Relaxed structures: NiZn2O4

One point defect at a time was put into NiZn2O4: O vacancy (next to 2 Ni and 2 Zn); Zn vacancy (6-fold site). The perfect cell has 28 atoms. Its lattice was held, and the atoms relaxed.

NiZn2O4 (Imma), relaxed in r2SCAN:
{"group": "Imma", "cell": {"a": 5.752, "b": 5.778, "c": 8.511}, "sites": [["Ni", "4a", 0, 0, 0], ["O", "8h", 0, 0.0131, 0.219], ["O", "8i", 0.2186, 0.25, 0.9982], ["Zn", "4c", 0.25, 0.25, 0.25], ["Zn", "4e", 0, 0.25, 0.6442]]}

A neutral O vacancy (next to 2 Ni and 2 Zn) in NiZn2O4 (Imma), 28-atom cell, spin-polarized, relaxed in r2SCAN:
27
Lattice="-5.752 0 0 0 -5.7781 0 0 0 8.5108" pbc="T T T"
Ni -0.088 -5.72 0.038
O -4.575 -4.334 0.019
Ni -0.088 -2.947 0.038
O -1.221 -1.445 0.046
Zn -2.981 -4.334 1.218
O -5.729 -2.804 1.877
O -5.729 -0.085 1.877
Zn -1.45 -1.445 2.146
Zn -4.357 -1.445 2.247
O -2.893 -2.805 2.38
O -2.893 -0.084 2.38
Zn -0.002 -4.334 3.053
Ni -2.876 -5.767 4.244
O -1.617 -4.334 4.237
Ni -2.876 -2.9 4.244
O -4.15 -4.334 4.251
O -4.126 -1.445 4.265
O -1.601 -1.445 4.295
Zn -5.639 -1.445 5.459
O -2.903 -5.698 6.095
O -2.903 -2.969 6.095
Zn -4.335 -4.334 6.437
Zn -1.448 -4.334 6.4
O -0.032 -5.741 6.678
O -0.032 -2.927 6.678
Zn -2.236 -1.445 6.963
O -1.507 -4.334 8.482

A neutral O vacancy (next to 2 Ni and 2 Zn) in NiZn2O4 (Imma), 28-atom cell, spin-polarized, relaxed in PBEsol:
27
Lattice="-5.7271 0 0 0 -5.7992 0 0 0 8.4919" pbc="T T T"
Ni -0.078 -5.75 0.039
O -4.557 -4.349 0.026
Ni -0.078 -2.949 0.039
O -1.205 -1.45 0.039
Zn -2.972 -4.349 1.228
O -5.719 -2.814 1.871
O -5.719 -0.085 1.871
Zn -1.457 -1.45 2.14
Zn -4.355 -1.45 2.241
O -2.897 -2.811 2.368
O -2.897 -0.089 2.368
Zn -5.722 -4.349 3.042
Ni -2.866 -5.789 4.233
O -4.135 -4.349 4.249
O -1.608 -4.349 4.218
Ni -2.866 -2.91 4.233
O -4.115 -1.45 4.263
O -1.596 -1.45 4.279
Zn -5.635 -1.45 5.453
O -2.874 -5.713 6.085
O -2.874 -2.986 6.085
Zn -4.3 -4.349 6.429
Zn -1.419 -4.349 6.366
O -0.016 -5.756 6.67
O -0.016 -2.943 6.67
Zn -2.237 -1.45 6.947
O -1.496 -4.349 8.466

A neutral Zn vacancy (6-fold site) in NiZn2O4 (Imma), 28-atom cell, relaxed in r2SCAN:
{"group": "P2/m", "cell": {"a": 5.752, "b": 5.778, "c": 8.511, "beta": 90.0}, "sites": [["Ni", "4o", 0.2485, 0.2473, 0.2481], ["O", "2m", 0.0305, 0, 0.2552], ["O", "2m", 0.4615, 0, 0.2541], ["O", "2n", 0.028, 0.5, 0.2502], ["O", "2n", 0.4658, 0.5, 0.2432], ["O", "4o", 0.2353, 0.2349, 0.034], ["O", "4o", 0.2515, 0.2652, 0.4699], ["Zn", "1a", 0, 0, 0], ["Zn", "1f", 0, 0.5, 0.5], ["Zn", "1h", 0.5, 0.5, 0.5], ["Zn", "2m", 0.2611, 0, 0.6086], ["Zn", "2n", 0.25, 0.5, 0.899]]}

A neutral Zn vacancy (6-fold site) in NiZn2O4 (Imma), 28-atom cell, relaxed in PBEsol:
{"group": "P2/m", "cell": {"a": 5.727, "b": 5.799, "c": 8.492, "beta": 90.0}, "sites": [["Ni", "4o", 0.2494, 0.2476, 0.2479], ["O", "2m", 0.0307, 0, 0.255], ["O", "2m", 0.463, 0, 0.2532], ["O", "2n", 0.029, 0.5, 0.2496], ["O", "2n", 0.467, 0.5, 0.2434], ["O", "4o", 0.2377, 0.2343, 0.034], ["O", "4o", 0.2514, 0.2652, 0.4695], ["Zn", "1a", 0, 0, 0], ["Zn", "1f", 0, 0.5, 0.5], ["Zn", "1h", 0.5, 0.5, 0.5], ["Zn", "2m", 0.2612, 0, 0.607], ["Zn", "2n", 0.2491, 0.5, 0.9008]]}
